Relaxed structures from a DFT study of an N dangling bond (backed by two Si) near the interface of Si3N4 on Si(001)

They can include metastable forms and reference structures, such as a clean host or a free molecule. Learned potentials proposed many of the starting structures, and made any amorphous part.

A reaction's end (H20N72Si163), relaxed in r2SCAN:
255
Lattice="11.5491 0 0 0 11.5491 0 0.5542 0.4135 28.1478" pbc="T T T"
N 6.859 3.53 0.027
Si 6.562 8.947 0.05
N 11.399 5.033 0.095
N 6.558 10.633 0.135
H 0.099 5.999 0.272
N 4.036 3.936 0.469
N 4.15 0.216 0.584
Si 9.709 0.46 0.797
Si 9.92 4.559 0.981
Si 9.717 8.467 0.974
Si 2.478 3.462 1.151
Si 5.64 3.797 1.214
Si 2.541 11.518 1.247
Si 2.812 7.724 1.329
Si 5.642 11.41 1.419
Si 5.207 7.83 1.548
Si 9.965 2.369 2.217
Si 2.123 5.663 2.346
Si 9.768 6.39 2.379
Si 5.884 5.805 2.51
Si 9.628 10.206 2.483
Si 5.991 1.915 2.578
Si 2.159 9.634 2.58
Si 2.265 1.806 2.71
Si 5.714 9.673 2.934
Si 8.035 2.16 3.724
Si 0.182 6.054 3.703
Si 0.197 2.147 3.79
Si 7.872 6.049 3.773
Si 0.095 9.881 3.769
Si 3.965 5.769 3.889
Si 7.823 9.846 3.954
Si 4.145 1.928 4.057
Si 3.837 9.731 4.223
Si 0.18 4.107 5.11
Si 7.928 4.077 5.116
Si 0.165 7.924 5.143
Si 0.163 0.221 5.194
Si 7.893 0.268 5.225
Si 7.852 7.884 5.242
Si 4.046 3.925 5.302
Si 3.948 7.697 5.32
Si 4.004 0.119 5.494
Si 9.827 4.057 6.516
Si 9.808 0.177 6.601
Si 2.061 4.028 6.562
Si 6.02 4.029 6.559
Si 2.019 7.844 6.613
Si 5.93 7.836 6.599
Si 9.809 7.857 6.554
Si 2.011 0.2 6.687
Si 6.013 0.183 6.684
Si 9.812 2.148 7.915
Si 9.813 5.946 7.935
Si 5.978 2.144 7.977
Si 2.038 2.151 7.984
Si 2.053 5.929 7.956
Si 5.969 5.929 7.957
Si 2.067 9.765 7.973
Si 5.973 9.753 7.973
Si 9.806 9.766 7.951
Si 7.91 2.147 9.314
Si 11.687 2.148 9.348
Si 4.008 2.151 9.289
Si 7.888 5.945 9.31
Si 11.712 5.929 9.335
Si 4.008 5.954 9.279
Si 7.885 9.736 9.339
Si 4.02 9.772 9.302
Si 11.717 9.743 9.351
Si 4.019 0.183 10.59
Si 7.894 0.181 10.601
Si 11.718 0.173 10.624
Si 4 4.068 10.672
Si 7.883 4.064 10.711
Si 11.718 4.059 10.739
Si 4.016 7.842 10.691
Si 7.875 7.815 10.736
Si 11.729 7.814 10.743
Si 5.951 0.22 11.917
Si 2.108 0.202 11.952
Si 5.915 4.083 12.033
Si 9.801 11.669 11.965
Si 2.117 4.077 12.089
Si 9.8 4.069 12.088
Si 2.123 7.827 12.115
Si 5.919 7.823 12.092
Si 9.799 7.78 12.105
Si 2.152 2.102 13.346
Si 5.883 2.126 13.303
Si 9.812 2.057 13.263
Si 2.081 9.851 13.322
Si 5.979 9.864 13.267
Si 9.8 9.754 13.351
Si 2.148 5.926 13.593
Si 5.884 5.908 13.551
Si 9.807 5.914 13.59
Si 7.854 2.02 14.517
Si 11.736 2.023 14.587
Si 4.053 10.015 14.566
Si 7.863 9.729 14.668
Si 11.717 9.772 14.705
Si 4.031 2.192 14.785
Si 7.812 5.839 14.911
Si 11.773 5.917 14.978
Si 4.033 5.925 15.109
Si 7.845 11.716 15.902
Si 4.133 8.218 15.972
Si 11.659 11.721 16.007
Si 4.025 0.276 16.115
Si 7.873 3.738 16.07
Si 11.729 3.787 16.096
Si 7.775 7.857 16.14
Si 11.859 7.969 16.231
Si 4.005 3.809 16.564
H 9.622 9.757 17.128
Si 9.687 0.668 17.242
Si 9.804 3.15 17.274
Si 9.759 8.265 17.283
Si 2.371 8.677 17.394
Si 6.037 11.702 17.383
Si 2.01 11.785 17.39
Si 5.918 8.53 17.466
Si 6.178 3.224 17.637
Si 1.827 3.312 17.729
N 6.092 10.135 18.175
N 2.13 10.247 18.255
N 1.663 1.642 18.47
N 6.283 1.554 18.45
N 2.78 7.434 18.551
N 5.666 7.384 18.749
H 6.394 6.678 18.819
N 9.813 3.988 18.869
N 6.657 4.344 18.937
N 1.35 4.516 18.947
H 11.596 7.174 18.901
H 6.846 10.097 18.874
Si 9.943 11.106 19.321
N 4.028 5.105 19.438
Si 4.189 6.838 19.413
N 11.154 9.855 19.409
Si 1.365 7.333 19.544
Si 9.848 8.664 19.585
Si 8.233 4.073 19.668
Si 11.341 4.236 19.759
Si 1.258 10.142 19.784
Si 0.803 1.357 20.022
N 8.764 10.014 20.041
N 10.689 0.854 20.113
Si 6.414 1.695 20.21
H 10.075 1.655 20.209
Si 5.38 4.306 20.185
Si 2.482 4.896 20.267
N 7.817 2.635 20.608
N 0.498 2.9 20.649
N 1.648 8.733 20.553
N 5.103 2.71 20.696
N 1.751 6.332 20.823
N 1.593 11.53 20.804
H 4.013 10.247 20.878
N 9.326 7.745 20.98
H 6.164 8.731 20.978
N 8.406 5.049 21.085
N 4.165 7.172 21.19
N 10.962 5.046 21.273
N 6.001 0.575 21.511
Si 2.588 7.723 21.537
H 9.122 0.381 21.601
H 6.527 5.796 21.608
Si 8.378 9.22 21.569
H 8.397 0.357 21.739
N 5.792 5.101 21.667
Si 9.613 6.142 21.685
N 6.649 9.246 21.713
N 3.098 4.374 21.816
N 4.002 10.401 21.888
Si 11.245 3.457 22.039
Si 8.305 3.589 21.993
Si 4.89 1.804 22.159
Si 4.295 5.703 22.216
Si 2.659 11.475 22.229
Si 5.715 10.581 22.295
N 3.175 1.577 22.361
N 9.777 2.755 22.387
H 11.604 8.765 22.482
Si 2.507 3.108 22.836
H 11.035 11.54 22.813
N 11.316 7.977 23.051
N 2.419 8.082 23.12
N 0.823 3.034 23.213
N 8.977 9.547 23.216
N 9.297 6.421 23.417
N 7.997 3.823 23.705
N 5.436 2.036 23.824
Si 9.823 8.092 23.825
N 2.098 10.842 23.806
N 10.89 11.528 23.821
N 8.216 0.971 23.945
Si 9.101 2.43 23.924
N 4.224 5.944 23.92
Si 1.11 7.433 23.936
N 6.061 10.827 24.009
N 1.363 5.79 24.087
H 4.444 7.928 24.235
Si 9.224 11.088 24.192
Si 2.674 9.252 24.321
N 3.077 3.528 24.379
Si 6.578 0.89 24.472
H 0.598 5.276 24.512
Si 8.396 5.337 24.479
Si 2.827 5.204 24.748
N 4.309 8.824 24.692
Si 11.991 2.751 24.841
Si 0.801 11.544 24.779
N 7.044 6.304 24.89
Si 5.498 5.638 25.023
N 10.287 2.527 25.075
Si 4.46 2.796 25.077
N 1.411 8.435 25.332
Si 5.562 9.771 25.292
N 1.292 1.489 25.54
N 10.1 8.398 25.553
N 5.238 4.138 25.797
N 11.956 4.094 25.902
N 8.81 10.829 25.868
N 9.118 4.893 26.014
N 6.56 1.005 26.212
N 11.894 10.714 26.151
N 3.919 1.732 26.323
Si 10.316 3.736 26.252
N 6.984 8.839 26.289
Si 11.667 9.037 26.264
Si 6.769 7.076 26.449
Si 8.823 9.218 26.361
N 2.816 5.341 26.49
N 4.742 10.575 26.526
N 5.194 6.519 26.574
Si 2.301 1.72 26.948
Si 5.023 0.629 27.013
H 4.031 10.026 26.992
Si 7.997 11.936 27.039
Si 4.442 5.064 27.076
Si 1.419 4.582 27.164
H 10.27 3.263 27.634
Si 8.583 5.084 27.682
N 7.788 6.582 27.696
Si 11.996 11.076 27.829
N 9.031 1.332 27.9
N 2.053 3.186 27.944
H 2.982 8.322 28.047
N 11.603 9.246 28.032
N 2.033 11.886 28.003
H 7.754 2.975 28.119
H 8.381 7.31 28.083
N 8.844 8.994 28.07

A reaction's end (H20N72Si163), relaxed in r2SCAN:
255
Lattice="11.5491 0 0 0 11.5491 0 0.5542 0.4135 28.1478" pbc="T T T"
N 6.859 3.529 0.028
Si 6.562 8.946 0.05
N 11.399 5.033 0.095
N 6.559 10.633 0.135
H 0.098 5.999 0.27
N 4.036 3.935 0.469
N 4.15 0.216 0.584
Si 9.71 0.46 0.797
Si 9.92 4.559 0.981
Si 9.717 8.467 0.974
Si 2.478 3.462 1.151
Si 5.64 3.796 1.215
Si 2.541 11.518 1.247
Si 2.811 7.723 1.329
Si 5.642 11.409 1.419
Si 5.207 7.831 1.548
Si 9.964 2.369 2.217
Si 2.122 5.663 2.346
Si 9.767 6.39 2.379
Si 5.882 5.805 2.51
Si 9.627 10.206 2.483
Si 5.99 1.915 2.578
Si 2.158 9.634 2.58
Si 2.263 1.806 2.709
Si 5.712 9.673 2.935
Si 8.033 2.16 3.724
Si 0.181 6.054 3.703
Si 0.196 2.147 3.79
Si 7.87 6.049 3.772
Si 0.093 9.882 3.769
Si 3.963 5.77 3.889
Si 7.822 9.846 3.954
Si 4.144 1.929 4.057
Si 3.835 9.732 4.223
Si 0.178 4.107 5.11
Si 7.926 4.077 5.116
Si 0.163 7.925 5.143
Si 0.161 0.222 5.194
Si 7.891 0.268 5.226
Si 7.85 7.885 5.242
Si 4.044 3.925 5.302
Si 3.946 7.697 5.32
Si 4.002 0.12 5.494
Si 9.825 4.057 6.516
Si 9.806 0.178 6.601
Si 2.059 4.029 6.562
Si 6.018 4.03 6.559
Si 2.017 7.845 6.613
Si 5.928 7.837 6.599
Si 9.806 7.857 6.554
Si 2.009 0.2 6.688
Si 6.01 0.184 6.684
Si 9.81 2.149 7.915
Si 9.81 5.947 7.935
Si 5.976 2.145 7.977
Si 2.035 2.151 7.984
Si 2.05 5.93 7.956
Si 5.966 5.93 7.957
Si 2.064 9.765 7.973
Si 5.97 9.754 7.973
Si 9.804 9.767 7.951
Si 7.908 2.148 9.314
Si 11.684 2.149 9.348
Si 4.006 2.152 9.289
Si 7.886 5.946 9.31
Si 11.709 5.93 9.335
Si 4.006 5.954 9.279
Si 7.883 9.737 9.339
Si 4.017 9.772 9.302
Si 11.714 9.743 9.351
Si 4.016 0.183 10.59
Si 7.891 0.182 10.6
Si 11.715 0.174 10.624
Si 3.998 4.069 10.672
Si 7.881 4.064 10.711
Si 11.715 4.059 10.739
Si 4.014 7.842 10.691
Si 7.872 7.816 10.736
Si 11.726 7.815 10.743
Si 5.949 0.221 11.917
Si 2.105 0.202 11.953
Si 5.912 4.084 12.033
Si 9.799 11.67 11.965
Si 2.114 4.077 12.089
Si 9.798 4.069 12.088
Si 2.12 7.827 12.115
Si 5.916 7.824 12.092
Si 9.797 7.781 12.105
Si 2.15 2.102 13.346
Si 5.881 2.127 13.303
Si 9.809 2.058 13.263
Si 2.079 9.851 13.322
Si 5.977 9.864 13.267
Si 9.798 9.755 13.351
Si 2.146 5.926 13.593
Si 5.882 5.909 13.551
Si 9.805 5.915 13.59
Si 7.852 2.021 14.517
Si 11.734 2.023 14.587
Si 4.051 10.016 14.566
Si 7.861 9.73 14.667
Si 11.715 9.773 14.705
Si 4.029 2.193 14.785
Si 7.81 5.84 14.912
Si 11.771 5.917 14.978
Si 4.031 5.925 15.108
Si 7.843 11.716 15.902
Si 4.131 8.218 15.972
Si 11.657 11.721 16.008
Si 4.024 0.276 16.115
Si 7.873 3.738 16.07
Si 11.728 3.788 16.096
Si 7.773 7.858 16.139
Si 11.857 7.969 16.232
Si 4.005 3.81 16.564
H 9.619 9.757 17.128
Si 9.685 0.668 17.242
Si 9.803 3.15 17.275
Si 9.756 8.266 17.283
Si 2.37 8.677 17.394
Si 6.035 11.702 17.383
Si 2.01 11.785 17.39
Si 5.917 8.53 17.465
Si 6.178 3.223 17.638
Si 1.827 3.312 17.728
N 6.09 10.135 18.175
N 2.129 10.247 18.255
N 1.664 1.642 18.469
N 6.283 1.554 18.45
N 2.78 7.433 18.55
N 5.665 7.383 18.748
H 6.394 6.677 18.818
N 9.814 3.987 18.869
N 6.657 4.343 18.937
N 1.35 4.516 18.947
H 11.596 7.174 18.902
H 6.845 10.096 18.875
Si 9.943 11.105 19.32
N 4.028 5.104 19.437
Si 4.189 6.837 19.413
N 11.154 9.853 19.409
Si 1.365 7.333 19.544
Si 9.848 8.663 19.585
Si 8.233 4.073 19.668
Si 11.342 4.236 19.759
Si 1.257 10.141 19.784
Si 0.804 1.357 20.021
N 8.764 10.013 20.042
N 10.69 0.854 20.109
Si 6.415 1.694 20.21
H 10.075 1.656 20.196
Si 5.38 4.305 20.185
Si 2.482 4.895 20.267
N 7.819 2.634 20.608
N 0.499 2.9 20.649
N 1.649 8.732 20.553
N 5.105 2.709 20.696
N 1.752 6.332 20.822
N 1.593 11.529 20.804
H 4.013 10.245 20.878
N 9.326 7.745 20.98
H 6.163 8.728 20.98
N 8.407 5.048 21.085
N 4.166 7.172 21.19
N 10.963 5.046 21.273
N 6.002 0.574 21.511
Si 2.589 7.723 21.536
H 9.132 0.387 21.6
H 6.528 5.794 21.608
Si 8.379 9.219 21.569
H 8.409 0.354 21.746
N 5.792 5.101 21.666
Si 9.614 6.141 21.685
N 6.649 9.244 21.713
N 3.099 4.373 21.815
N 4.002 10.401 21.888
Si 11.245 3.455 22.039
Si 8.306 3.587 21.993
Si 4.891 1.803 22.159
Si 4.296 5.702 22.216
Si 2.66 11.474 22.229
Si 5.716 10.58 22.296
N 3.176 1.576 22.36
N 9.778 2.754 22.387
H 11.604 8.763 22.482
Si 2.508 3.107 22.836
H 11.035 11.537 22.813
N 11.316 7.976 23.051
N 2.419 8.082 23.12
N 0.824 3.033 23.213
N 8.978 9.546 23.216
N 9.297 6.42 23.418
N 7.998 3.822 23.705
N 5.437 2.035 23.824
Si 9.823 8.091 23.825
N 2.099 10.842 23.806
N 10.891 11.527 23.821
N 8.217 0.97 23.945
Si 9.101 2.429 23.924
N 4.224 5.943 23.92
Si 1.111 7.433 23.936
N 6.061 10.826 24.009
N 1.364 5.79 24.087
H 4.445 7.927 24.235
Si 9.225 11.087 24.193
Si 2.675 9.251 24.321
N 3.078 3.527 24.379
Si 6.579 0.889 24.472
H 0.598 5.274 24.511
Si 8.397 5.335 24.479
Si 2.828 5.203 24.748
N 4.309 8.824 24.692
Si 11.992 2.75 24.841
Si 0.802 11.543 24.779
N 7.045 6.303 24.89
Si 5.499 5.638 25.023
N 10.288 2.526 25.075
Si 4.461 2.795 25.077
N 1.412 8.434 25.332
Si 5.562 9.771 25.293
N 1.293 1.488 25.54
N 10.101 8.397 25.553
N 5.239 4.137 25.797
N 11.956 4.093 25.901
N 8.81 10.829 25.868
N 9.118 4.892 26.014
N 6.561 1.004 26.212
N 11.895 10.714 26.151
N 3.919 1.731 26.323
Si 10.316 3.735 26.252
N 6.984 8.838 26.289
Si 11.667 9.036 26.264
Si 6.769 7.075 26.449
Si 8.823 9.217 26.361
N 2.816 5.34 26.49
N 4.742 10.574 26.526
N 5.194 6.518 26.573
Si 2.301 1.719 26.948
Si 5.024 0.628 27.013
H 4.032 10.026 26.993
Si 7.997 11.935 27.039
Si 4.443 5.063 27.076
Si 1.419 4.581 27.164
H 10.272 3.264 27.635
Si 8.583 5.083 27.683
N 7.788 6.581 27.696
Si 11.996 11.076 27.829
N 9.032 1.332 27.9
N 2.054 3.185 27.944
H 2.984 8.321 28.046
N 11.603 9.246 28.032
N 2.033 11.885 28.003
H 7.754 2.974 28.12
H 8.382 7.309 28.083
N 8.844 8.993 28.071

A reaction's end (H20N72Si163), relaxed in HSE06:
255
Lattice="11.5491 0 0 0 11.5491 0 0.5542 0.4135 28.1478" pbc="T T T"
N 6.866 3.53 0.036
Si 6.555 8.94 0.036
N 11.409 5.012 0.113
N 6.546 10.625 0.13
H 0.084 5.988 0.259
N 4.041 3.942 0.471
N 4.146 0.214 0.583
Si 9.701 0.453 0.799
Si 9.922 4.55 0.983
Si 9.713 8.47 0.965
Si 2.487 3.463 1.149
Si 5.643 3.798 1.215
Si 2.539 11.518 1.244
Si 2.819 7.722 1.35
Si 5.636 11.403 1.415
Si 5.212 7.828 1.559
Si 9.961 2.362 2.218
Si 2.127 5.658 2.35
Si 9.772 6.388 2.374
Si 5.887 5.803 2.514
Si 9.629 10.203 2.483
Si 5.987 1.911 2.575
Si 2.165 9.637 2.588
Si 2.266 1.806 2.709
Si 5.714 9.673 2.937
Si 8.032 2.156 3.724
Si 0.184 6.052 3.702
Si 0.196 2.146 3.788
Si 7.877 6.048 3.773
Si 0.097 9.88 3.77
Si 3.967 5.769 3.89
Si 7.825 9.846 3.955
Si 4.146 1.928 4.059
Si 3.839 9.735 4.229
Si 0.179 4.106 5.11
Si 7.929 4.075 5.115
Si 0.167 7.923 5.142
Si 0.163 0.222 5.194
Si 7.894 0.267 5.227
Si 7.854 7.884 5.242
Si 4.047 3.925 5.304
Si 3.95 7.696 5.318
Si 4.005 0.122 5.499
Si 9.827 4.055 6.517
Si 9.809 0.177 6.602
Si 2.061 4.028 6.561
Si 6.021 4.029 6.559
Si 2.021 7.844 6.612
Si 5.931 7.836 6.598
Si 9.81 7.856 6.554
Si 2.01 0.201 6.689
Si 6.015 0.184 6.686
Si 9.812 2.148 7.916
Si 9.813 5.946 7.935
Si 5.98 2.146 7.979
Si 2.038 2.152 7.985
Si 2.053 5.929 7.956
Si 5.97 5.929 7.956
Si 2.067 9.765 7.973
Si 5.974 9.753 7.973
Si 9.807 9.765 7.951
Si 7.911 2.148 9.316
Si 11.686 2.149 9.349
Si 4.009 2.152 9.29
Si 7.889 5.946 9.31
Si 11.712 5.93 9.335
Si 4.009 5.955 9.278
Si 7.886 9.736 9.339
Si 4.02 9.771 9.302
Si 11.717 9.742 9.351
Si 4.019 0.183 10.589
Si 7.894 0.181 10.601
Si 11.718 0.173 10.624
Si 4.001 4.069 10.672
Si 7.884 4.064 10.712
Si 11.718 4.059 10.74
Si 4.017 7.842 10.692
Si 7.874 7.815 10.738
Si 11.728 7.814 10.745
Si 5.951 0.22 11.917
Si 2.107 0.202 11.952
Si 5.915 4.084 12.035
Si 9.801 11.67 11.965
Si 2.117 4.077 12.088
Si 9.8 4.071 12.089
Si 2.123 7.826 12.115
Si 5.919 7.823 12.094
Si 9.799 7.781 12.106
Si 2.152 2.102 13.345
Si 5.883 2.126 13.303
Si 9.812 2.059 13.263
Si 2.08 9.852 13.321
Si 5.98 9.864 13.268
Si 9.799 9.757 13.352
Si 2.148 5.925 13.593
Si 5.885 5.908 13.554
Si 9.807 5.915 13.592
Si 7.855 2.023 14.517
Si 11.736 2.025 14.586
Si 4.053 10.015 14.564
Si 7.862 9.732 14.671
Si 11.716 9.774 14.703
Si 4.031 2.191 14.784
Si 7.813 5.84 14.915
Si 11.772 5.918 14.978
Si 4.032 5.919 15.108
Si 7.846 11.721 15.904
Si 4.129 8.215 15.968
Si 11.661 11.723 16.004
Si 4.026 0.275 16.116
Si 7.87 3.736 16.075
Si 11.728 3.787 16.097
Si 7.776 7.862 16.141
Si 11.858 7.973 16.23
Si 4.004 3.805 16.564
H 9.627 9.778 17.12
Si 9.692 0.67 17.238
Si 9.803 3.147 17.277
Si 9.761 8.284 17.282
Si 2.368 8.68 17.391
Si 6.038 11.705 17.384
Si 2.01 11.786 17.388
Si 5.913 8.531 17.461
Si 6.176 3.216 17.644
Si 1.825 3.308 17.73
N 6.099 10.134 18.164
N 2.129 10.247 18.248
N 1.663 1.642 18.466
N 6.28 1.554 18.456
N 2.777 7.433 18.544
N 5.653 7.385 18.741
H 6.383 6.683 18.817
N 9.811 3.981 18.87
N 6.654 4.337 18.939
N 1.347 4.511 18.948
H 11.597 7.186 18.882
H 6.853 10.094 18.86
Si 9.955 11.102 19.313
N 4.024 5.102 19.433
Si 4.181 6.835 19.411
N 11.162 9.85 19.401
Si 1.365 7.335 19.535
Si 9.856 8.666 19.587
Si 8.231 4.07 19.67
Si 11.338 4.23 19.759
Si 1.263 10.142 19.778
Si 0.808 1.355 20.017
N 8.779 10.014 20.041
N 10.698 0.849 20.103
H 10.085 1.65 20.203
Si 6.412 1.705 20.214
Si 5.377 4.305 20.187
Si 2.479 4.898 20.263
N 1.651 8.731 20.545
N 7.815 2.64 20.614
N 0.497 2.897 20.648
N 5.101 2.712 20.703
N 1.745 6.333 20.814
N 1.601 11.53 20.797
H 4.011 10.241 20.891
N 9.332 7.751 20.982
H 6.173 8.741 20.982
N 8.406 5.052 21.083
N 4.158 7.167 21.185
N 10.958 5.042 21.27
N 6.002 0.585 21.515
Si 2.582 7.718 21.531
H 9.129 0.351 21.589
H 6.528 5.79 21.603
Si 8.388 9.228 21.568
N 5.788 5.104 21.661
Si 9.614 6.145 21.687
N 6.659 9.263 21.708
H 8.411 0.371 21.768
N 3.096 4.377 21.811
N 4.007 10.412 21.895
Si 11.244 3.456 22.037
Si 8.31 3.594 21.994
Si 4.889 1.805 22.164
Si 4.29 5.7 22.209
Si 2.661 11.48 22.227
Si 5.721 10.591 22.297
N 3.175 1.581 22.359
N 9.777 2.755 22.385
H 11.605 8.737 22.47
Si 2.506 3.111 22.832
H 11.027 11.555 22.82
N 11.315 7.96 23.049
N 2.415 8.084 23.115
N 0.825 3.042 23.212
N 8.986 9.551 23.213
N 9.288 6.426 23.416
N 8.006 3.824 23.703
N 5.435 2.032 23.828
Si 9.822 8.093 23.819
N 2.09 10.849 23.798
N 10.885 11.539 23.827
Si 9.106 2.431 23.923
N 4.225 5.941 23.915
Si 1.112 7.432 23.938
N 8.218 0.974 23.951
N 6.067 10.825 24.011
N 1.371 5.792 24.102
H 4.429 7.934 24.244
Si 9.224 11.089 24.195
Si 2.665 9.261 24.31
N 3.076 3.524 24.378
Si 6.579 0.888 24.475
H 0.612 5.277 24.534
Si 8.398 5.336 24.48
N 4.298 8.836 24.689
Si 11.999 2.758 24.84
Si 2.835 5.199 24.752
Si 0.798 11.552 24.777
N 7.043 6.294 24.896
Si 5.494 5.636 25.022
N 10.295 2.54 25.07
Si 4.457 2.789 25.078
N 1.404 8.447 25.321
Si 5.56 9.772 25.292
N 1.294 1.493 25.54
N 10.097 8.406 25.545
N 5.228 4.136 25.793
N 11.96 4.096 25.907
N 8.8 10.827 25.867
N 9.122 4.898 26.015
N 11.893 10.723 26.148
N 6.558 1.001 26.214
N 3.919 1.723 26.323
Si 10.32 3.741 26.254
N 6.98 8.834 26.288
Si 11.659 9.048 26.253
Si 6.767 7.069 26.449
Si 8.818 9.218 26.358
N 2.818 5.336 26.493
N 4.747 10.569 26.531
N 5.192 6.513 26.568
Si 2.303 1.716 26.95
Si 5.025 0.622 27.014
H 4.027 10.025 26.984
Si 7.991 11.93 27.041
Si 4.442 5.059 27.075
Si 1.425 4.573 27.169
H 10.261 3.254 27.634
Si 8.583 5.084 27.682
N 7.783 6.58 27.701
Si 11.989 11.078 27.826
N 9.023 1.321 27.908
N 2.066 3.182 27.946
N 11.593 9.255 28.02
N 2.026 11.887 28.006
H 7.759 2.977 28.128
H 8.378 7.311 28.076
H 2.992 8.32 28.069
N 8.837 8.989 28.064
